Trigonal MgYCuAsP from first principles

This crystal was derived from MgYCuP2 (P3m1; itself a constructed crystal) by making a 1 + 1 superlattice of P and As (0001) planes (on the ordered crystal's own axes).

How was it computed?
Structure relaxed by r2SCAN in the program VASP. Also run on that structure: the hybrid HSE06 (VASP). Relaxed separately: PBEsol (VASP).

Computing times, on virtual CPUs of a shared Intel Xeon server
Method | k-points | One run
r2SCAN (VASP) | 8×8×4 | not given
r2SCAN (GPAW) | 8×8×4 | 2.2 min on 2 CPUs
PBEsol (VASP) | 8×8×4 | not given
mBJ (VASP) | 8×8×4 | not given
MS-B86bl (VASP) | 8×8×4 | not given
HSE06 (VASP) | 4×4×2 | not given
HSE12s (VASP) | 4×4×2 | not given
RPA@r2SCAN (VASP) | n/a | not given
One run is the wall time to compute the 5-atom cell from scratch, at fixed geometry with those k-points, plus any analysis of its bands, orbitals and charges, which differs between methods. The RPA's time for a cell covers about twenty starts of its program, on the primitive cell and several k-meshes, which count as one run.

The formation energy's elemental references include orthorhombic P.

Where are the atoms?
The crystal is trigonal (P3m1). Its primitive cell in POSCAR format:
MgYCuAsP
1.0
4.1069 0 0
-2.0535 3.5567 0
0 0 6.7295
Mg As P Cu Y
1 1 1 1 1
Direct
0.3333 0.6667 0.398
0.3333 0.6667 0.7751
0.6667 0.3333 0.2683
0.6667 0.3333 0.6536
0 0 0.0084

What is known of its stability?
At 0 K, PBEsol finds no imaginary vibration at the zone centre. The RPA's numerical error is about 5 meV per atom in a crystal with a clear gap and 15 in one without, or at times three times that, so it doesn't resolve smaller differences. In RPA@r2SCAN (VASP), at the r2SCAN geometry, this crystal's formation energy from the elements is −1.018 eV/atom.

What does the calculation predict?
Property | r2SCAN | HSE06 | PBEsol
Band gap (eV) | 0.54 | 0.91 | 0.24
Formation energy (eV/atom) | −1.018 | n/a | −0.866
Volume per atom (Å³) | 19.66 | n/a | 19.18
Bulk modulus (GPa) | 86 | n/a | 85
Harmonic-mean electron mass (m_e) | 0.534 | n/a | n/a
Harmonic-mean hole mass (m_e) | 0.35 | n/a | n/a

In r2SCAN the gap is indirect; the valence edge is mainly Cu d and As p. Local-orbital vdW-DF2 in the program SIESTA disagrees on the volume per atom, giving 21.30 Å³.